Relaxed structures from a DFT study of Te on Si's site at the Frank partial of interstitial type in Si (Fd-3m)

They can include metastable forms and reference structures, such as a clean host or a free molecule. Learned potentials proposed many of the starting structures, and made any amorphous part.

The defect in the dipole's cell (Si623Te), relaxed in r2SCAN:
624
Lattice="20.0514 -20.3168 -0.0005 20.2121 20.3168 -0.0013 0 0 15.3992" pbc="T T T"
Si 25.355 -12.392 0.021
Si 18.638 -9.757 0.019
Si 14.085 -9.152 0.003
Si 20.886 -9.003 0.04
Si 14.125 -6.759 0.042
Si 25.56 6.773 0.041
Si 18.806 9.023 0.039
Si 25.586 9.164 0.002
Si 21.056 9.768 0.017
Si 14.343 12.402 0.02
Si 25.374 -10.049 0.059
Si 27.66 -9.517 0.104
Si 27.657 -7.135 0.12
Si 20.92 -6.653 0.08
Si 29.921 -6.552 0.132
Si 23.199 -5.967 0.101
Si 16.356 -5.881 0.067
Si 23.243 -3.592 0.141
Si 16.382 -3.503 0.119
Si 11.803 -2.8 0.12
Si 18.657 -2.728 0.129
Si 21.035 2.751 0.129
Si 27.884 2.814 0.119
Si 23.31 3.526 0.118
Si 16.453 3.612 0.141
Si 23.328 5.905 0.066
Si 16.498 5.987 0.1
Si 9.779 6.564 0.133
Si 18.778 6.672 0.079
Si 12.043 7.149 0.12
Si 12.045 9.53 0.103
Si 14.329 10.06 0.059
Si 29.938 -4.156 0.176
Si 25.529 -2.886 0.168
Si 18.711 -0.357 0.194
Si 20.984 0.381 0.193
Si 14.167 2.906 0.169
Si 9.759 4.168 0.177
Si 25.515 -0.467 0.281
Si 14.176 0.488 0.282
Si 11.92 -0.287 0.425
Si 27.773 0.301 0.424
Si 8.307 -1.341 1.473
Si 31.384 1.347 1.47
Si 6.02 -1.139 1.597
Si 33.671 1.146 1.594
Si 19.745 -19.151 1.745
Si 35.847 -1.945 1.735
Si 33.737 -1.116 1.651
Si 5.958 1.123 1.654
Si 3.848 1.952 1.736
Si 37.81 1.978 1.728
Si 22.095 18.345 1.729
Si 19.947 19.154 1.746
Si 17.547 -15.997 1.831
Si 19.743 -15.208 1.85
Si 6.402 -4.775 1.839
Si 8.518 -3.637 1.841
Si 31.168 3.641 1.839
Si 33.282 4.78 1.836
Si 22.143 16.002 1.833
Si 24.118 -16.064 1.866
Si 26.443 -13.253 1.943
Si 13.047 -13.21 1.865
Si 19.743 -12.876 1.888
Si 15.228 -12.228 1.88
Si 21.978 -12.144 1.918
Si 15.242 -9.87 1.921
Si 10.785 -9.569 1.885
Si 17.468 -9.004 1.925
Si 10.862 -7.196 1.886
Si 33.335 -4.731 1.895
Si 35.631 -4.246 1.867
Si 6.363 4.739 1.897
Si 28.821 7.202 1.885
Si 22.203 9.028 1.946
Si 28.883 9.577 1.889
Si 24.433 9.878 1.924
Si 17.715 12.156 1.918
Si 24.447 12.237 1.886
Si 19.951 12.881 1.896
Si 26.632 13.214 1.865
Si 13.258 13.261 1.944
Si 19.947 15.213 1.852
Si 28.747 -10.438 2.028
Si 22.008 -9.809 1.954
Si 24.285 -9.179 1.984
Si 31.005 -7.488 2.04
Si 24.309 -6.816 2.02
Si 17.511 -6.642 1.984
Si 26.59 -6.198 2.047
Si 12.969 -6.012 1.968
Si 19.773 -5.871 2.002
Si 12.972 -3.58 2.034
Si 19.812 -3.508 2.049
Si 15.225 -2.716 2.046
Si 24.461 2.74 2.05
Si 19.884 3.533 2.05
Si 26.716 3.596 2.034
Si 19.919 5.896 2.007
Si 26.712 6.028 1.969
Si 13.11 6.214 2.048
Si 22.181 6.666 1.988
Si 15.391 6.832 2.022
Si 8.696 7.5 2.042
Si 15.416 9.195 1.986
Si 17.692 9.821 1.961
Si 10.962 10.45 2.03
Si 26.625 -3.792 2.083
Si 28.903 -3.148 2.135
Si 22.099 -2.784 2.068
Si 22.123 -0.409 2.125
Si 17.572 0.432 2.126
Si 17.597 2.807 2.068
Si 10.794 3.161 2.137
Si 13.072 3.809 2.084
Si 15.307 -0.325 2.179
Si 24.386 0.348 2.178
Si 28.811 -0.712 2.423
Si 10.881 0.724 2.425
Si 8.833 -0.069 3.335
Si 30.861 0.074 3.332
Si 5.045 -1.933 3.544
Si 34.647 1.938 3.541
Si 32.536 -1.588 3.57
Si 2.89 -1.165 3.645
Si 36.802 1.17 3.641
Si 7.159 1.595 3.574
Si 20.762 -18.353 3.674
Si 36.847 -1.144 3.659
Si 2.85 1.149 3.66
Si 18.933 18.353 3.676
Si 20.831 -16.011 3.762
Si 23.046 -15.268 3.794
Si 16.444 -15.233 3.761
Si 23.079 -12.953 3.832
Si 16.397 -12.911 3.797
Si 18.611 -12.108 3.811
Si 11.921 -10.24 3.81
Si 18.651 -9.768 3.812
Si 14.066 -9.145 3.832
Si 9.716 -6.541 3.802
Si 5.198 -4.223 3.755
Si 9.743 -4.152 3.789
Si 32.251 -3.873 3.817
Si 7.447 3.88 3.818
Si 29.943 4.156 3.787
Si 34.486 4.227 3.751
Si 29.966 6.542 3.8
Si 32.084 7.717 3.789
Si 27.743 10.238 3.816
Si 21.064 12.109 3.825
Si 27.802 12.601 3.795
Si 23.279 12.913 3.807
Si 16.623 12.96 3.84
Si 23.24 15.236 3.764
Si 16.651 15.273 3.795
Si 18.869 16.01 3.772
Si 25.36 -12.393 3.869
Si 25.388 -10.051 3.896
Si 27.67 -9.516 3.949
Si 20.892 -8.994 3.876
Si 14.121 -6.753 3.891
Si 20.923 -6.646 3.92
Si 23.203 -5.965 3.947
Si 16.346 -5.869 3.898
Si 23.329 5.905 3.916
Si 18.778 6.672 3.929
Si 25.561 6.774 3.891
Si 18.806 9.023 3.889
Si 25.589 9.166 3.852
Si 21.056 9.768 3.867
Si 14.327 10.06 3.908
Si 14.343 12.403 3.869
Si 27.659 -7.135 3.968
Si 29.923 -6.552 3.981
Si 29.938 -4.156 4.025
Si 23.243 -3.59 3.989
Si 16.382 -3.49 3.964
Si 25.53 -2.886 4.017
Si 11.803 -2.8 3.969
Si 18.66 -2.725 3.976
Si 18.712 -0.355 4.043
Si 20.985 0.382 4.042
Si 21.036 2.753 3.978
Si 27.883 2.812 3.969
Si 14.168 2.904 4.019
Si 23.311 3.527 3.968
Si 16.453 3.611 3.99
Si 9.759 4.168 4.027
Si 16.498 5.986 3.95
Si 9.779 6.565 3.981
Si 12.043 7.149 3.97
Si 12.042 9.53 3.953
Si 25.515 -0.467 4.131
Si 14.178 0.485 4.131
Si 11.92 -0.287 4.275
Si 27.773 0.3 4.273
Si 8.308 -1.341 5.323
Si 31.383 1.345 5.319
Si 6.02 -1.139 5.447
Si 33.67 1.144 5.442
Si 33.737 -1.117 5.501
Si 5.959 1.123 5.504
Si 19.746 -19.149 5.596
Si 17.335 -8.926 5.563
Si 35.847 -1.945 5.585
Si 3.848 1.951 5.586
Si 37.809 1.976 5.577
Si 22.095 18.345 5.579
Si 19.947 19.155 5.596
Si 24.119 -16.065 5.716
Si 17.544 -15.998 5.679
Si 19.748 -15.23 5.694
Si 19.764 -12.896 5.7
Si 15.219 -12.239 5.72
Si 10.79 -9.569 5.74
Si 10.864 -7.196 5.737
Si 6.403 -4.776 5.689
Si 33.335 -4.73 5.745
Si 35.631 -4.246 5.717
Si 8.518 -3.637 5.69
Si 31.165 3.639 5.689
Si 6.364 4.738 5.747
Si 33.279 4.775 5.685
Si 33.248 7.101 5.712
Si 28.82 7.201 5.734
Si 28.888 9.574 5.738
Si 24.448 12.237 5.736
Si 19.951 12.882 5.746
Si 26.633 13.213 5.715
Si 19.946 15.213 5.702
Si 22.143 16.003 5.683
Si 26.445 -13.253 5.792
Si 21.995 -12.155 5.771
Si 15.18 -9.881 5.764
Si 22.048 -9.821 5.762
Si 24.317 -9.175 5.826
Si 17.502 -6.595 5.829
Si 12.966 -6.008 5.816
Si 19.78 -5.868 5.845
Si 26.712 6.026 5.82
Si 22.181 6.665 5.837
Si 22.204 9.028 5.796
Si 15.415 9.195 5.835
Si 17.692 9.821 5.81
Si 24.434 9.878 5.774
Si 17.714 12.156 5.768
Si 13.257 13.261 5.794
Si 28.745 -10.438 5.881
Si 31.004 -7.488 5.891
Si 24.313 -6.812 5.866
Si 26.594 -6.197 5.896
Si 26.626 -3.79 5.932
Si 12.974 -3.578 5.885
Si 19.811 -3.503 5.899
Si 22.101 -2.783 5.916
Si 15.227 -2.718 5.899
Si 24.462 2.74 5.899
Si 17.598 2.807 5.918
Si 19.884 3.533 5.899
Si 26.716 3.595 5.884
Si 13.072 3.808 5.934
Si 19.919 5.896 5.857
Si 13.11 6.214 5.898
Si 15.391 6.832 5.872
Si 8.697 7.5 5.892
Si 10.96 10.45 5.881
Si 28.905 -3.147 5.985
Si 22.122 -0.408 5.975
Si 15.309 -0.325 6.029
Si 24.386 0.347 6.028
Si 17.573 0.432 5.976
Si 10.794 3.161 5.987
Si 28.811 -0.711 6.274
Si 10.882 0.724 6.274
Si 8.833 -0.069 7.185
Si 30.862 0.074 7.182
Si 5.045 -1.932 7.394
Si 32.537 -1.588 7.421
Si 7.159 1.595 7.424
Si 34.645 1.933 7.39
Si 20.761 -18.349 7.527
Si 2.889 -1.164 7.495
Si 36.847 -1.144 7.509
Si 2.849 1.15 7.511
Si 36.802 1.17 7.492
Si 18.933 18.353 7.526
Si 20.83 -16.005 7.622
Si 16.439 -15.252 7.615
Si 23.048 -15.271 7.645
Si 5.198 -4.222 7.604
Si 9.743 -4.152 7.638
Si 29.942 4.158 7.637
Si 34.476 4.22 7.603
Si 29.967 6.543 7.649
Si 32.089 7.721 7.644
Si 27.804 12.601 7.644
Si 23.24 15.236 7.614
Si 16.651 15.273 7.645
Si 18.868 16.01 7.622
Si 23.087 -12.958 7.691
Si 16.346 -12.928 7.656
Si 25.365 -12.394 7.72
Si 18.616 -12.343 7.671
Si 11.93 -10.234 7.666
Te 18.635 -9.736 7.721
Si 14.066 -9.135 7.702
Si 21.166 -8.917 7.742
Si 14.114 -6.749 7.742
Si 9.714 -6.541 7.652
Si 32.251 -3.873 7.667
Si 7.447 3.88 7.668
Si 25.561 6.772 7.741
Si 18.806 9.023 7.738
Si 25.59 9.164 7.702
Si 21.056 9.768 7.717
Si 27.746 10.236 7.665
Si 21.064 12.109 7.674
Si 14.342 12.403 7.719
Si 23.279 12.913 7.656
Si 16.623 12.959 7.69
Si 25.381 -10.051 7.759
Si 27.666 -9.517 7.803
Si 27.657 -7.135 7.82
Si 20.93 -6.593 7.78
Si 29.922 -6.552 7.831
Si 23.225 -5.953 7.8
Si 16.342 -5.876 7.767
Si 23.25 -3.577 7.841
Si 16.383 -3.497 7.818
Si 11.804 -2.799 7.819
Si 18.659 -2.728 7.829
Si 21.035 2.752 7.828
Si 27.884 2.813 7.818
Si 23.311 3.526 7.817
Si 16.454 3.612 7.84
Si 23.329 5.905 7.766
Si 16.498 5.987 7.8
Si 9.779 6.565 7.832
Si 18.778 6.672 7.778
Si 12.043 7.149 7.82
Si 12.042 9.53 7.803
Si 14.327 10.06 7.758
Si 29.938 -4.156 7.876
Si 25.537 -2.881 7.868
Si 18.712 -0.356 7.893
Si 20.985 0.381 7.893
Si 14.168 2.905 7.868
Si 9.759 4.168 7.877
Si 25.516 -0.464 7.981
Si 14.178 0.485 7.981
Si 11.921 -0.287 8.125
Si 27.774 0.302 8.124
Si 8.308 -1.341 9.172
Si 31.384 1.345 9.169
Si 6.02 -1.139 9.296
Si 33.67 1.144 9.296
Si 19.746 -19.149 9.447
Si 35.847 -1.945 9.435
Si 33.737 -1.117 9.352
Si 5.959 1.123 9.354
Si 3.848 1.951 9.437
Si 37.809 1.976 9.429
Si 22.095 18.345 9.429
Si 19.947 19.155 9.446
Si 17.543 -15.997 9.539
Si 6.403 -4.775 9.538
Si 8.518 -3.637 9.539
Si 31.165 3.639 9.539
Si 33.279 4.776 9.54
Si 22.143 16.003 9.533
Si 24.119 -16.065 9.569
Si 19.747 -15.227 9.557
Si 26.445 -13.253 9.647
Si 19.762 -12.893 9.637
Si 15.22 -12.238 9.602
Si 21.995 -12.154 9.616
Si 15.181 -9.881 9.634
Si 10.79 -9.569 9.59
Si 10.864 -7.197 9.585
Si 33.335 -4.73 9.596
Si 35.631 -4.246 9.566
Si 6.364 4.738 9.597
Si 33.249 7.102 9.567
Si 28.82 7.201 9.584
Si 22.204 9.028 9.644
Si 28.888 9.574 9.589
Si 24.434 9.878 9.622
Si 17.714 12.156 9.618
Si 24.448 12.237 9.585
Si 19.951 12.882 9.595
Si 26.633 13.214 9.564
Si 13.257 13.261 9.644
Si 19.946 15.213 9.551
Si 28.745 -10.438 9.733
Si 22.05 -9.821 9.712
Si 24.319 -9.176 9.697
Si 31.004 -7.488 9.741
Si 24.313 -6.812 9.729
Si 17.501 -6.588 9.7
Si 26.594 -6.197 9.749
Si 12.966 -6.008 9.675
Si 19.78 -5.867 9.722
Si 12.974 -3.577 9.735
Si 24.462 2.74 9.75
Si 19.884 3.533 9.749
Si 26.716 3.595 9.734
Si 19.919 5.896 9.707
Si 26.713 6.026 9.668
Si 13.11 6.214 9.748
Si 22.181 6.666 9.687
Si 15.391 6.832 9.722
Si 8.697 7.5 9.742
Si 15.415 9.195 9.685
Si 17.692 9.821 9.66
Si 10.96 10.45 9.732
Si 26.626 -3.79 9.784
Si 19.812 -3.501 9.751
Si 28.905 -3.147 9.836
Si 22.101 -2.783 9.771
Si 15.227 -2.717 9.751
Si 22.122 -0.407 9.825
Si 17.573 0.433 9.826
Si 17.598 2.807 9.768
Si 10.794 3.161 9.836
Si 13.072 3.808 9.783
Si 17.332 -8.924 9.887
Si 15.309 -0.325 9.879
Si 24.386 0.348 9.879
Si 28.811 -0.711 10.124
Si 10.881 0.724 10.124
Si 8.833 -0.069 11.034
Si 30.862 0.075 11.033
Si 5.045 -1.933 11.243
Si 34.647 1.938 11.242
Si 32.537 -1.587 11.272
Si 2.89 -1.165 11.345
Si 36.802 1.17 11.344
Si 7.159 1.595 11.274
Si 20.761 -18.352 11.378
Si 36.847 -1.144 11.359
Si 2.849 1.149 11.362
Si 18.933 18.353 11.376
Si 20.83 -16.01 11.481
Si 23.046 -15.267 11.496
Si 16.444 -15.233 11.469
Si 23.078 -12.953 11.548
Si 16.397 -12.91 11.517
Si 18.611 -12.107 11.538
Si 11.921 -10.241 11.521
Si 9.716 -6.541 11.5
Si 5.198 -4.223 11.454
Si 9.743 -4.152 11.487
Si 32.252 -3.873 11.517
Si 7.447 3.88 11.519
Si 29.943 4.156 11.487
Si 34.486 4.227 11.454
Si 29.967 6.542 11.499
Si 32.084 7.717 11.499
Si 27.743 10.238 11.513
Si 21.064 12.109 11.524
Si 27.802 12.601 11.493
Si 23.279 12.913 11.505
Si 16.623 12.96 11.54
Si 23.24 15.236 11.463
Si 16.651 15.273 11.495
Si 18.869 16.01 11.472
Si 25.359 -12.393 11.571
Si 25.389 -10.051 11.622
Si 18.651 -9.768 11.625
Si 14.067 -9.145 11.573
Si 20.893 -8.994 11.603
Si 14.121 -6.752 11.593
Si 20.923 -6.645 11.64
Si 16.344 -5.865 11.637
Si 23.329 5.906 11.616
Si 16.498 5.986 11.65
Si 18.777 6.672 11.628
Si 25.561 6.773 11.59
Si 18.806 9.023 11.588
Si 25.589 9.166 11.55
Si 21.056 9.768 11.566
Si 14.327 10.06 11.608
Si 14.343 12.403 11.569
Si 27.671 -9.516 11.658
Si 27.659 -7.135 11.671
Si 29.923 -6.552 11.681
Si 23.204 -5.964 11.655
Si 29.939 -4.156 11.726
Si 23.244 -3.59 11.692
Si 16.382 -3.487 11.674
Si 25.53 -2.886 11.719
Si 11.803 -2.8 11.669
Si 18.66 -2.724 11.683
Si 18.712 -0.354 11.743
Si 20.985 0.382 11.743
Si 21.036 2.753 11.678
Si 27.883 2.812 11.668
Si 14.168 2.904 11.718
Si 23.311 3.527 11.667
Si 16.453 3.611 11.69
Si 9.759 4.168 11.727
Si 9.779 6.565 11.683
Si 12.043 7.149 11.67
Si 12.042 9.53 11.653
Si 25.515 -0.467 11.831
Si 14.177 0.486 11.831
Si 11.92 -0.287 11.974
Si 27.772 0.3 11.974
Si 8.307 -1.341 13.022
Si 31.384 1.347 13.019
Si 6.02 -1.139 13.146
Si 33.671 1.146 13.145
Si 33.737 -1.116 13.201
Si 5.958 1.123 13.204
Si 19.745 -19.15 13.298
Si 35.847 -1.945 13.285
Si 3.848 1.953 13.287
Si 37.81 1.978 13.279
Si 22.095 18.345 13.279
Si 19.947 19.155 13.296
Si 24.118 -16.063 13.419
Si 17.547 -15.996 13.386
Si 19.743 -15.207 13.403
Si 13.047 -13.21 13.417
Si 15.228 -12.228 13.442
Si 10.785 -9.569 13.446
Si 10.861 -7.195 13.437
Si 6.402 -4.776 13.388
Si 33.335 -4.73 13.445
Si 35.631 -4.246 13.416
Si 8.518 -3.637 13.388
Si 31.168 3.641 13.389
Si 6.363 4.739 13.447
Si 33.282 4.78 13.388
Si 28.822 7.202 13.434
Si 28.884 9.577 13.438
Si 24.448 12.237 13.434
Si 19.951 12.881 13.445
Si 26.632 13.214 13.414
Si 19.947 15.213 13.401
Si 22.143 16.002 13.383
Si 26.443 -13.253 13.496
Si 19.743 -12.875 13.452
Si 21.978 -12.144 13.469
Si 15.243 -9.87 13.478
Si 22.009 -9.809 13.519
Si 24.286 -9.179 13.538
Si 17.468 -9.004 13.519
Si 17.511 -6.641 13.541
Si 12.968 -6.012 13.522
Si 26.712 6.028 13.519
Si 22.181 6.666 13.536
Si 22.203 9.028 13.494
Si 15.416 9.195 13.535
Si 17.692 9.821 13.51
Si 24.434 9.878 13.473
Si 17.715 12.156 13.467
Si 13.258 13.261 13.494
Si 28.748 -10.438 13.585
Si 31.005 -7.488 13.591
Si 24.309 -6.816 13.575
Si 26.59 -6.199 13.598
Si 19.772 -5.871 13.564
Si 26.625 -3.792 13.634
Si 12.972 -3.58 13.585
Si 19.812 -3.508 13.601
Si 22.099 -2.784 13.619
Si 15.224 -2.715 13.605
Si 24.462 2.741 13.599
Si 17.597 2.807 13.618
Si 19.884 3.533 13.599
Si 26.716 3.596 13.583
Si 13.072 3.808 13.633
Si 19.919 5.896 13.556
Si 13.11 6.214 13.597
Si 15.391 6.832 13.571
Si 8.695 7.5 13.592
Si 10.962 10.45 13.583
Si 28.903 -3.147 13.686
Si 22.123 -0.409 13.675
Si 15.307 -0.324 13.729
Si 24.386 0.348 13.729
Si 17.572 0.432 13.675
Si 10.794 3.161 13.686
Si 28.811 -0.711 13.974
Si 10.881 0.724 13.974
Si 8.833 -0.069 14.884
Si 30.862 0.075 14.882
Si 5.045 -1.932 15.093
Si 32.537 -1.587 15.121
Si 7.159 1.594 15.124
Si 34.648 1.939 15.091
Si 20.761 -18.346 15.226
Si 2.889 -1.163 15.194
Si 36.847 -1.144 15.209
Si 2.848 1.151 15.211
Si 36.802 1.17 15.192
Si 18.933 18.352 15.225
Si 20.826 -16.003 15.321
Si 23.043 -15.264 15.345
Si 16.446 -15.228 15.314
Si 5.198 -4.223 15.304
Si 9.741 -4.151 15.337
Si 29.945 4.159 15.337
Si 34.489 4.229 15.302
Si 29.968 6.546 15.349
Si 32.091 7.722 15.344
Si 27.801 12.602 15.344
Si 23.24 15.235 15.313
Si 16.651 15.273 15.344
Si 18.869 16.009 15.321
Si 23.074 -12.95 15.39
Si 16.404 -12.905 15.357
Si 18.619 -12.098 15.374
Si 11.936 -10.232 15.366
Si 9.713 -6.54 15.351
Si 32.251 -3.873 15.367
Si 7.447 3.88 15.368
Si 27.74 10.237 15.364
Si 21.064 12.109 15.374
Si 23.279 12.913 15.356
Si 16.623 12.959 15.39
